Relaxed structures: P63/mcm Ti5Si3(0001) on P63/mmc Ti(10-10)

2 cells of Ti5Si3(0001) on 7 of Ti(10-10), with [11-20] along [2-423]; the film is strained by +4.2% and −4.8% in the plane and +0.2% along its normal. The learned potential PET-MAD placed the film on the substrate, for up to three pairs of terminations. DFT then relaxed up to 6 Å on each side of the interface, with the rest of the substrate held and the rest of the film rigid, and the same atoms of each slab alone.

The interface (30 Si and 120 Ti atoms), relaxed in r2SCAN+rVV10:
150
Lattice="-5.86 4.6375 0 -8.79 -9.275 0 0 0 38.4" pbc="T T F"
Ti -11.732 -5.793 7.075
Ti -8.802 -5.793 7.075
Ti -5.872 -5.793 7.075
Ti -8.802 -1.156 7.075
Ti -5.872 -1.156 7.075
Ti -2.942 -1.156 7.075
Ti -5.872 3.482 7.075
Ti -13.195 -3.477 7.876
Ti -10.265 -3.477 7.876
Ti -7.335 -3.477 7.876
Ti -4.405 -3.477 7.876
Ti -7.335 1.16 7.876
Ti -4.405 1.16 7.876
Ti -1.475 1.16 7.876
Ti -10.261 -5.793 9.463
Ti -7.331 -5.793 9.463
Ti -10.261 -1.156 9.463
Ti -7.331 -1.156 9.463
Ti -4.401 -1.156 9.463
Ti -1.471 -1.156 9.463
Ti -4.401 3.482 9.463
Ti -8.794 -8.111 10.28
Ti -11.724 -3.474 10.28
Ti -8.794 -3.474 10.28
Ti -5.864 -3.474 10.28
Ti -8.794 1.164 10.28
Ti -5.864 1.164 10.28
Ti -2.934 1.164 10.28
Ti -11.72 -5.797 11.969
Ti -8.79 -5.797 11.969
Ti -5.86 -5.797 11.969
Ti -8.79 -1.159 11.969
Ti -5.86 -1.159 11.969
Ti -2.93 -1.159 11.969
Ti -5.86 3.478 11.969
Ti -13.185 -3.478 12.815
Ti -10.255 -3.478 12.815
Ti -7.325 -3.478 12.815
Ti -4.395 -3.478 12.815
Ti -7.325 1.159 12.815
Ti -4.395 1.159 12.815
Ti -1.465 1.159 12.815
Ti -13.189 -5.77 14.43
Ti -1.499 -1.14 14.397
Ti -7.329 -1.2 14.463
Ti -4.37 -1.199 14.529
Ti -7.337 -5.791 14.554
Ti -10.248 -5.686 14.556
Ti -10.317 -1.197 14.578
Ti -5.904 1.114 15.189
Ti -8.848 -7.959 15.31
Ti -5.895 -3.49 15.318
Ti -8.765 0.99 15.34
Ti -2.883 1.244 15.295
Ti -11.777 -3.503 15.489
Ti -8.744 -3.407 15.549
Ti -5.777 3.569 16.568
Ti -2.784 -1.27 16.814
Ti -6.061 -1.306 16.93
Ti -5.902 -5.683 17.066
Ti -8.885 -5.741 17.233
Ti -11.781 -5.785 17.309
Ti -8.839 -1.293 17.464
Ti -4.455 1.189 17.485
Ti -4.27 -3.422 17.734
Ti -7.263 0.99 17.73
Ti -13.32 -3.382 17.851
Ti -1.558 1.053 17.89
Ti -10.581 -3.387 18.109
Ti -7.23 -3.529 18.427
Ti -5.872 3.4 18.784
Ti -4.109 -0.722 18.935
Si -7.236 -5.915 19.453
Si -12.431 -4.935 19.798
Si -5.804 1.091 19.948
Ti -9.791 -5.279 20.025
Ti -7.178 -1.04 20.007
Ti -10.518 -0.517 19.958
Si -9.148 -2.65 20.084
Si -5.166 -2.733 20.115
Ti -3.284 1.866 20.12
Si -1.912 -0.267 20.244
Ti -8.378 1.754 20.207
Ti -8.779 -7.899 20.315
Ti -11.638 -2.876 21.078
Ti -7.192 -3.904 21.2
Ti -4.26 -0.648 21.357
Ti -5.714 3.265 21.368
Ti -11.594 -5.589 22.484
Si -9.544 -4.023 22.456
Si -6.351 -1.726 22.527
Ti -8.238 -6.182 22.605
Si -5.612 -5.421 22.558
Si -13.631 -3.955 22.641
Ti -4.223 -3.334 22.626
Si -2.188 -1.733 22.637
Ti -8.955 -1.475 22.551
Ti -6.716 0.749 22.569
Si -4.163 1.584 22.644
Ti -1.642 0.862 22.688
Ti -7.223 -3.749 23.832
Ti -11.535 -2.979 23.833
Ti -4.246 -0.675 23.874
Ti -5.744 3.245 23.888
Ti -8.678 -8.018 25.149
Si -7.252 -5.954 25.148
Ti -9.783 -5.224 25.148
Si -12.443 -5.031 25.149
Si -5.118 -2.712 25.149
Si -9.239 -2.647 25.148
Ti -7.213 -1.061 25.149
Ti -10.543 -0.507 25.149
Si -1.914 -0.328 25.148
Si -5.787 1.002 25.148
Ti -8.318 1.732 25.148
Ti -3.218 1.812 25.149
Ti -7.209 -3.725 26.423
Ti -11.549 -2.985 26.424
Ti -4.224 -0.667 26.424
Ti -5.744 3.231 26.423
Ti -8.171 -6.202 27.725
Ti -11.542 -5.637 27.677
Si -5.636 -5.376 27.664
Si -9.495 -4.051 27.681
Si -13.649 -4.023 27.694
Ti -4.217 -3.319 27.677
Si -6.324 -1.704 27.694
Si -2.17 -1.732 27.681
Ti -8.957 -1.448 27.699
Ti -6.705 0.754 27.725
Ti -1.632 0.871 27.699
Si -4.171 1.58 27.664
Ti -11.555 -2.963 28.968
Ti -4.23 -0.644 28.968
Ti -7.178 -3.768 29.119
Ti -5.713 3.188 29.119
Ti -9.795 -5.276 30.001
Ti -8.33 1.68 30.001
Ti -8.667 -8.006 30.088
Ti -7.202 -1.049 30.088
Ti -10.511 -0.519 30.087
Ti -3.186 1.8 30.087
Si -9.255 -2.692 30.216
Si -1.929 -0.374 30.216
Si -12.406 -5.013 30.267
Si -5.082 -2.695 30.267
Si -7.236 -5.968 30.413
Si -5.771 0.988 30.413
Ti -11.487 -2.997 31.456
Ti -4.162 -0.678 31.456

The strained slab of P63/mcm Ti5Si3(0001) alone (30 Si and 50 Ti atoms), relaxed in r2SCAN+rVV10:
80
Lattice="-5.86 4.6375 0 -8.79 -9.275 0 0 0 25.92" pbc="T T F"
Ti -11.6 -2.98 6.619
Ti -4.275 -0.662 6.619
Si -7.357 -5.95 7.657
Si -5.892 1.006 7.657
Si -12.485 -5.031 7.793
Si -5.16 -2.712 7.793
Si -9.326 -2.635 7.834
Si -2.001 -0.316 7.834
Ti -8.731 -8.021 8.039
Ti -7.266 -1.064 8.039
Ti -10.699 -0.539 7.993
Ti -3.374 1.779 7.993
Ti -9.883 -5.245 8.075
Ti -8.418 1.711 8.075
Ti -7.271 -3.745 8.956
Ti -5.806 3.211 8.956
Ti -11.628 -2.962 9.109
Ti -4.303 -0.643 9.109
Ti -8.238 -6.193 10.35
Ti -6.772 0.763 10.35
Ti -11.629 -5.633 10.409
Si -5.719 -5.371 10.438
Si -9.582 -4.05 10.419
Si -13.728 -4.02 10.406
Ti -4.304 -3.314 10.409
Si -6.403 -1.701 10.406
Si -2.257 -1.731 10.419
Ti -9.049 -1.464 10.398
Ti -1.724 0.855 10.398
Si -4.254 1.585 10.438
Ti -7.302 -3.72 11.677
Ti -11.627 -2.983 11.669
Ti -4.302 -0.664 11.669
Ti -5.837 3.236 11.677
Ti -8.761 -8.01 12.961
Si -7.335 -5.947 12.96
Ti -9.866 -5.216 12.96
Si -12.526 -5.023 12.961
Si -5.201 -2.705 12.961
Si -9.322 -2.639 12.961
Ti -7.296 -1.054 12.961
Ti -10.626 -0.499 12.961
Si -1.997 -0.32 12.961
Si -5.87 1.01 12.96
Ti -8.401 1.74 12.96
Ti -3.301 1.82 12.961
Ti -7.292 -3.718 14.235
Ti -11.632 -2.978 14.236
Ti -4.307 -0.659 14.236
Ti -5.827 3.239 14.235
Ti -8.253 -6.194 15.537
Ti -11.625 -5.63 15.489
Si -5.719 -5.369 15.476
Si -13.732 -4.015 15.507
Si -9.578 -4.043 15.493
Ti -4.3 -3.311 15.489
Si -6.407 -1.696 15.507
Si -2.253 -1.724 15.493
Ti -9.04 -1.44 15.511
Ti -6.788 0.762 15.537
Ti -1.715 0.878 15.511
Si -4.254 1.588 15.476
Ti -11.638 -2.955 16.78
Ti -4.313 -0.636 16.78
Ti -7.261 -3.76 16.932
Ti -5.796 3.196 16.932
Ti -9.878 -5.268 17.813
Ti -8.413 1.688 17.813
Ti -8.75 -7.998 17.9
Ti -7.285 -1.042 17.9
Ti -10.594 -0.511 17.899
Ti -3.269 1.808 17.899
Si -9.337 -2.684 18.028
Si -2.012 -0.366 18.028
Si -12.489 -5.005 18.079
Si -5.164 -2.687 18.079
Si -7.319 -5.961 18.226
Si -5.854 0.996 18.226
Ti -11.57 -2.989 19.268
Ti -4.245 -0.671 19.268

The interface (30 Si and 120 Ti atoms), relaxed in r2SCAN+rVV10:
150
Lattice="-5.86 4.6375 0 -8.79 -9.275 0 0 0 38.4" pbc="T T F"
Ti -11.732 -5.793 7.239
Ti -8.802 -5.793 7.239
Ti -5.872 -5.793 7.239
Ti -8.802 -1.156 7.239
Ti -5.872 -1.156 7.239
Ti -2.942 -1.156 7.239
Ti -5.872 3.482 7.239
Ti -13.195 -3.477 8.04
Ti -10.265 -3.477 8.04
Ti -7.335 -3.477 8.04
Ti -4.405 -3.477 8.04
Ti -7.335 1.16 8.04
Ti -4.405 1.16 8.04
Ti -1.475 1.16 8.04
Ti -10.261 -5.793 9.627
Ti -7.331 -5.793 9.627
Ti -10.261 -1.156 9.627
Ti -7.331 -1.156 9.627
Ti -4.401 -1.156 9.627
Ti -1.471 -1.156 9.627
Ti -4.401 3.482 9.627
Ti -8.794 -8.111 10.444
Ti -11.724 -3.474 10.444
Ti -8.794 -3.474 10.444
Ti -5.864 -3.474 10.444
Ti -8.794 1.164 10.444
Ti -5.864 1.164 10.444
Ti -2.934 1.164 10.444
Ti -11.72 -5.797 12.133
Ti -8.79 -5.797 12.133
Ti -5.86 -5.797 12.133
Ti -8.79 -1.159 12.133
Ti -5.86 -1.159 12.133
Ti -2.93 -1.159 12.133
Ti -5.86 3.478 12.133
Ti -13.185 -3.478 12.979
Ti -10.255 -3.478 12.979
Ti -7.325 -3.478 12.979
Ti -4.395 -3.478 12.979
Ti -7.325 1.159 12.979
Ti -4.395 1.159 12.979
Ti -1.465 1.159 12.979
Ti -7.348 -5.795 14.614
Ti -13.114 -5.717 14.619
Ti -10.118 -1.117 14.634
Ti -4.459 -1.17 14.706
Ti -1.512 -1.146 14.651
Ti -10.195 -5.831 14.787
Ti -7.301 -1.187 14.763
Ti -8.721 -8.248 15.362
Ti -3.005 1.203 15.358
Ti -5.825 -3.697 15.544
Ti -8.857 -3.47 15.531
Ti -8.719 1.222 15.475
Ti -5.804 1.221 15.507
Ti -11.565 -3.211 15.669
Ti -11.895 -5.923 17.021
Ti -8.306 -5.905 17.074
Ti -2.991 -0.914 17.135
Ti -8.95 -1.028 17.185
Ti -5.987 -0.974 17.25
Ti -6.043 3.435 17.352
Ti -10.056 -7.931 17.554
Ti -13.141 -3.671 17.671
Ti -7.249 -3.36 17.712
Ti -4.455 -3.165 17.775
Ti -7.661 1.329 18.016
Ti -5.742 -5.788 18.164
Ti -10.168 -4.542 18.334
Ti -4.422 1.284 18.306
Si -4.405 -1.008 19.482
Si -11.086 -6.92 19.633
Si -9.569 -0.107 19.628
Si -7.864 -4.742 19.744
Ti -1.779 -0.194 19.773
Ti -8.423 -7.228 19.939
Ti -13.122 -5.366 19.911
Si -11.738 -3.233 19.856
Ti -9.112 -2.525 19.883
Si -6.275 2.278 19.917
Ti -6.912 -0.394 19.962
Ti -5.91 -3.037 20.083
Ti -2.865 -2.664 20.862
Ti -10.15 -4.977 21.05
Ti -4.261 1.163 21.037
Ti -5.79 -5.669 21.067
Ti -10.148 -7.636 22.317
Ti -5.281 -1.24 22.296
Ti -8.7 -0.667 22.271
Si -2.717 -0.474 22.305
Si -6.635 0.907 22.301
Ti -6.063 3.465 22.346
Si -8.112 -6.058 22.362
Si -12.234 -6.009 22.365
Si -4.893 -3.676 22.42
Ti -12.64 -3.558 22.366
Ti -7.57 -3.486 22.372
Si -10.102 -2.75 22.351
Ti -5.806 -5.726 23.637
Ti -10.131 -4.987 23.625
Ti -2.792 -2.663 23.598
Ti -4.315 1.203 23.609
Ti -8.363 -7.229 24.909
Si -11.023 -7.036 24.91
Ti -13.118 -5.385 24.91
Si -7.819 -4.652 24.909
Si -11.692 -3.322 24.909
Ti -5.793 -3.067 24.91
Ti -9.123 -2.512 24.91
Si -4.367 -1.003 24.909
Ti -6.898 -0.273 24.909
Ti -1.798 -0.193 24.91
Si -9.558 -0.08 24.91
Si -6.354 2.304 24.909
Ti -5.788 -5.732 26.188
Ti -10.13 -4.99 26.187
Ti -2.805 -2.671 26.187
Ti -4.323 1.225 26.188
Si -8.099 -6.068 27.419
Si -12.222 -6.006 27.43
Si -4.897 -3.688 27.43
Si -10.081 -2.765 27.435
Si -2.756 -0.446 27.435
Si -6.634 0.888 27.419
Ti -10.141 -7.651 27.461
Ti -12.632 -3.572 27.463
Ti -7.545 -3.471 27.465
Ti -5.307 -1.254 27.463
Ti -8.676 -0.695 27.461
Ti -6.08 3.485 27.465
Ti -5.79 -5.732 28.77
Ti -10.126 -4.99 28.771
Ti -2.801 -2.672 28.771
Ti -4.325 1.225 28.77
Ti -8.369 -7.233 29.798
Ti -13.125 -5.382 29.849
Ti -5.8 -3.064 29.849
Ti -6.904 -0.277 29.798
Ti -9.121 -2.509 29.877
Ti -1.796 -0.191 29.877
Si -11.032 -7.021 30.09
Si -7.822 -4.679 30.074
Si -11.688 -3.315 30.114
Si -4.363 -0.996 30.114
Si -9.567 -0.064 30.09
Si -6.357 2.277 30.074
Ti -5.771 -5.705 31.277
Ti -10.119 -4.975 31.277
Ti -2.794 -2.656 31.277
Ti -4.306 1.251 31.277

The strained slab of P63/mcm Ti5Si3(0001) alone (30 Si and 50 Ti atoms), relaxed in r2SCAN+rVV10:
80
Lattice="-5.86 4.6375 0 -8.79 -9.275 0 0 0 25.6" pbc="T T F"
Si -11.765 -3.322 6.976
Si -4.44 -1.004 6.976
Si -10.946 -7.038 7.109
Si -9.482 -0.081 7.108
Ti -13.089 -5.402 7.248
Si -7.789 -4.624 7.196
Ti -5.765 -3.084 7.248
Ti -9.159 -2.521 7.189
Ti -1.834 -0.202 7.189
Si -6.324 2.332 7.196
Ti -8.365 -7.238 7.309
Ti -6.9 -0.281 7.309
Ti -5.728 -5.764 8.197
Ti -10.141 -4.929 8.194
Ti -2.816 -2.611 8.194
Ti -4.263 1.192 8.197
Si -12.184 -6.022 9.615
Si -8.078 -6.02 9.62
Si -4.859 -3.703 9.615
Ti -12.615 -3.559 9.639
Si -10.056 -2.76 9.64
Ti -5.29 -1.241 9.639
Si -2.731 -0.441 9.64
Si -6.613 0.936 9.62
Ti -10.092 -7.64 9.672
Ti -7.507 -3.451 9.666
Ti -8.627 -0.683 9.672
Ti -6.042 3.505 9.666
Ti -5.783 -5.721 10.901
Ti -10.119 -4.989 10.903
Ti -2.794 -2.67 10.903
Ti -4.318 1.235 10.901
Ti -8.35 -7.217 12.194
Si -11.01 -7.025 12.195
Ti -13.105 -5.374 12.195
Si -7.806 -4.64 12.195
Si -11.679 -3.31 12.194
Ti -5.78 -3.055 12.195
Ti -9.11 -2.5 12.195
Si -4.354 -0.992 12.194
Ti -6.885 -0.261 12.194
Ti -1.784 -0.182 12.195
Si -9.545 -0.068 12.195
Si -6.341 2.316 12.195
Ti -5.775 -5.72 13.473
Ti -10.117 -4.978 13.473
Ti -2.792 -2.659 13.473
Ti -4.31 1.236 13.473
Ti -10.128 -7.64 14.746
Si -8.086 -6.057 14.704
Si -12.209 -5.995 14.715
Si -4.884 -3.676 14.715
Ti -12.619 -3.561 14.749
Si -10.068 -2.754 14.72
Ti -5.294 -1.242 14.749
Ti -8.663 -0.683 14.746
Si -2.743 -0.435 14.72
Si -6.621 0.9 14.704
Ti -7.532 -3.46 14.751
Ti -6.067 3.496 14.751
Ti -5.777 -5.72 16.055
Ti -10.113 -4.979 16.057
Ti -2.788 -2.66 16.057
Ti -4.312 1.236 16.055
Ti -8.356 -7.222 17.083
Ti -13.112 -5.371 17.134
Ti -5.787 -3.052 17.134
Ti -6.891 -0.266 17.083
Ti -9.107 -2.498 17.163
Ti -1.782 -0.179 17.163
Si -11.019 -7.009 17.375
Si -7.809 -4.668 17.36
Si -11.675 -3.303 17.4
Si -4.35 -0.985 17.4
Si -9.554 -0.053 17.375
Si -6.344 2.288 17.36
Ti -5.758 -5.694 18.562
Ti -10.106 -4.963 18.562
Ti -2.781 -2.644 18.562
Ti -4.293 1.263 18.562

The interface (30 Si and 120 Ti atoms), relaxed in r2SCAN+rVV10:
150
Lattice="-5.86 4.6375 0 -8.79 -9.275 0 0 0 38.4" pbc="T T F"
Ti -11.732 -5.793 7.473
Ti -8.802 -5.793 7.473
Ti -5.872 -5.793 7.473
Ti -8.802 -1.156 7.473
Ti -5.872 -1.156 7.473
Ti -2.942 -1.156 7.473
Ti -5.872 3.482 7.473
Ti -13.195 -3.477 8.274
Ti -10.265 -3.477 8.274
Ti -7.335 -3.477 8.274
Ti -4.405 -3.477 8.274
Ti -7.335 1.16 8.274
Ti -4.405 1.16 8.274
Ti -1.475 1.16 8.274
Ti -10.261 -5.793 9.861
Ti -7.331 -5.793 9.861
Ti -10.261 -1.156 9.861
Ti -7.331 -1.156 9.861
Ti -4.401 -1.156 9.861
Ti -1.471 -1.156 9.861
Ti -4.401 3.482 9.861
Ti -8.794 -8.111 10.678
Ti -11.724 -3.474 10.678
Ti -8.794 -3.474 10.678
Ti -5.864 -3.474 10.678
Ti -8.794 1.164 10.678
Ti -5.864 1.164 10.678
Ti -2.934 1.164 10.678
Ti -11.72 -5.797 12.367
Ti -8.79 -5.797 12.367
Ti -5.86 -5.797 12.367
Ti -8.79 -1.159 12.367
Ti -5.86 -1.159 12.367
Ti -2.93 -1.159 12.367
Ti -5.86 3.478 12.367
Ti -13.185 -3.478 13.213
Ti -10.255 -3.478 13.213
Ti -7.325 -3.478 13.213
Ti -4.395 -3.478 13.213
Ti -7.325 1.159 13.213
Ti -4.395 1.159 13.213
Ti -1.465 1.159 13.213
Ti -13.193 -5.737 14.788
Ti -10.032 -1.159 14.842
Ti -10.267 -5.724 14.918
Ti -1.357 -1.16 14.863
Ti -4.269 -1.133 14.904
Ti -7.534 -5.83 14.961
Ti -7.104 -1.362 15.115
Ti -5.999 -3.958 15.456
Ti -8.464 1.115 15.603
Ti -2.909 1.158 15.589
Ti -8.844 -8.11 15.777
Ti -11.797 -3.175 15.806
Ti -8.862 -3.449 15.891
Ti -5.707 0.978 15.881
Ti -11.812 -5.74 16.986
Ti -4.489 -2.967 17.004
Ti -8.965 -0.901 17.337
Ti -5.801 3.445 17.26
Ti -2.809 -0.933 17.423
Ti -8.451 -5.72 17.965
Ti -6.867 -3.584 18.009
Ti -10.296 -7.703 18.142
Ti -10.479 -3.807 18.143
Ti -6.146 -1.078 18.123
Ti -5.647 -5.946 18.241
Ti -7.286 1.385 18.323
Ti -4.354 1.129 18.367
Ti -13.318 -3.547 18.484
Ti -4.141 -3.552 19.399
Ti -8.662 -2.501 19.436
Ti -11.868 -5.761 19.474
Ti -1.091 -0.565 19.539
Si -9.546 -4.765 20.499
Si -6.311 -2.447 20.555
Si -2.845 1.229 20.581
Ti -6.911 -5.008 20.733
Si -10.277 -1.053 20.736
Ti -9.112 -7.221 20.817
Ti -4.285 -0.848 20.77
Ti -7.634 -0.281 20.809
Si -8.058 2.15 20.817
Ti -11.616 -3.16 20.852
Ti -5.424 1.937 20.918
Si -13.642 -4.705 20.986
Ti -4.329 -3.466 22.023
Ti -8.648 -2.752 22.012
Ti -11.584 -5.837 22.074
Ti -1.349 -0.416 22.078
Ti -8.676 -5.383 23.254
Si -6.626 -3.835 23.308
Si -3.433 -1.445 23.326
Ti -11.149 -1.321 23.326
Ti -6.072 -1.258 23.279
Si -8.603 -0.521 23.314
Ti -3.796 0.997 23.302
Si -5.142 3.136 23.35
Si -10.028 -7.472 23.365
Si -10.744 -3.752 23.357
Ti -13.377 -3.556 23.395
Ti -7.193 1.552 23.36
Ti -11.627 -5.806 24.613
Ti -4.318 -3.485 24.6
Ti -8.631 -2.751 24.596
Ti -1.324 -0.433 24.622
Ti -9.105 -7.225 25.891
Ti -6.88 -4.985 25.89
Si -9.54 -4.793 25.89
Si -13.661 -4.727 25.89
Ti -11.635 -3.142 25.891
Si -6.336 -2.408 25.89
Si -10.209 -1.078 25.89
Ti -4.31 -0.823 25.891
Ti -7.64 -0.268 25.891
Si -2.884 1.24 25.89
Ti -5.415 1.971 25.89
Si -8.075 2.164 25.89
Ti -11.629 -5.807 27.171
Ti -4.304 -3.488 27.171
Ti -8.647 -2.746 27.169
Ti -1.322 -0.428 27.169
Si -10.05 -7.476 28.433
Ti -8.637 -5.393 28.401
Si -10.73 -3.773 28.448
Ti -13.362 -3.499 28.393
Si -3.405 -1.455 28.448
Ti -11.149 -1.319 28.424
Ti -6.037 -1.18 28.393
Si -8.585 -0.52 28.433
Ti -3.824 1 28.424
Ti -7.172 1.564 28.401
Si -6.608 -3.783 28.462
Si -5.143 3.174 28.462
Ti -11.586 -5.853 29.859
Ti -4.261 -3.534 29.859
Ti -8.689 -2.71 29.858
Ti -1.364 -0.391 29.858
Ti -6.895 -5.054 30.754
Si -13.655 -4.743 30.805
Ti -11.648 -3.14 30.84
Si -6.33 -2.424 30.805
Ti -4.323 -0.822 30.84
Ti -5.43 1.903 30.754
Ti -9.079 -7.217 30.872
Si -9.49 -4.798 30.933
Ti -7.614 -0.26 30.872
Si -8.025 2.158 30.933
Si -10.279 -1.087 31.041
Si -2.954 1.232 31.041

The strained slab of P63/mcm Ti5Si3(0001) alone (30 Si and 50 Ti atoms), relaxed in r2SCAN+rVV10:
80
Lattice="-5.86 4.6375 0 -8.79 -9.275 0 0 0 25.6" pbc="T T F"
Ti -11.505 -5.826 7.004
Ti -4.179 -3.508 7.004
Ti -8.616 -2.718 7.001
Ti -1.29 -0.4 7.001
Si -13.613 -4.776 8.127
Si -6.288 -2.457 8.126
Si -9.475 -4.814 8.184
Si -10.194 -1.105 8.191
Si -2.869 1.214 8.19
Si -8.01 2.142 8.184
Ti -9.131 -7.283 8.407
Ti -7.666 -0.327 8.406
Ti -6.849 -5.016 8.528
Ti -11.557 -3.211 8.476
Ti -4.231 -0.893 8.476
Ti -5.384 1.941 8.528
Ti -11.595 -5.824 9.522
Ti -4.27 -3.505 9.523
Ti -8.582 -2.786 9.521
Ti -1.257 -0.467 9.521
Ti -8.618 -5.431 10.838
Ti -13.343 -3.591 10.823
Ti -11.087 -1.354 10.845
Ti -6.018 -1.273 10.823
Ti -3.761 0.964 10.845
Ti -7.153 1.525 10.838
Si -10.014 -7.508 10.862
Si -6.572 -3.861 10.896
Si -10.694 -3.793 10.886
Si -3.368 -1.474 10.886
Si -8.549 -0.552 10.862
Si -5.107 3.095 10.896
Ti -11.591 -5.84 12.122
Ti -4.266 -3.522 12.122
Ti -8.595 -2.778 12.125
Ti -1.27 -0.459 12.124
Ti -9.059 -7.254 13.413
Ti -6.834 -5.014 13.411
Si -13.615 -4.756 13.412
Si -9.495 -4.822 13.412
Ti -11.59 -3.171 13.412
Si -6.29 -2.437 13.412
Si -10.164 -1.108 13.411
Ti -4.265 -0.852 13.412
Ti -7.594 -0.297 13.413
Si -2.839 1.211 13.411
Ti -5.369 1.942 13.411
Si -8.03 2.135 13.412
Ti -11.584 -5.836 14.692
Ti -4.259 -3.517 14.692
Ti -8.602 -2.775 14.691
Ti -1.277 -0.457 14.691
Ti -8.591 -5.421 15.922
Ti -13.316 -3.528 15.914
Ti -11.104 -1.348 15.946
Ti -5.991 -1.209 15.914
Ti -3.779 0.971 15.946
Ti -7.126 1.535 15.922
Si -10.004 -7.505 15.954
Si -10.685 -3.802 15.97
Si -6.562 -3.812 15.983
Si -3.36 -1.484 15.97
Si -8.539 -0.549 15.954
Si -5.097 3.145 15.983
Ti -11.54 -5.882 17.38
Ti -4.215 -3.563 17.38
Ti -8.643 -2.739 17.38
Ti -1.318 -0.42 17.38
Ti -6.849 -5.083 18.276
Si -13.609 -4.772 18.326
Si -6.284 -2.453 18.326
Ti -5.384 1.874 18.276
Ti -9.033 -7.246 18.393
Ti -11.602 -3.169 18.361
Ti -4.277 -0.851 18.361
Ti -7.568 -0.289 18.393
Si -9.444 -4.827 18.455
Si -7.979 2.129 18.455
Si -10.233 -1.116 18.562
Si -2.908 1.203 18.562
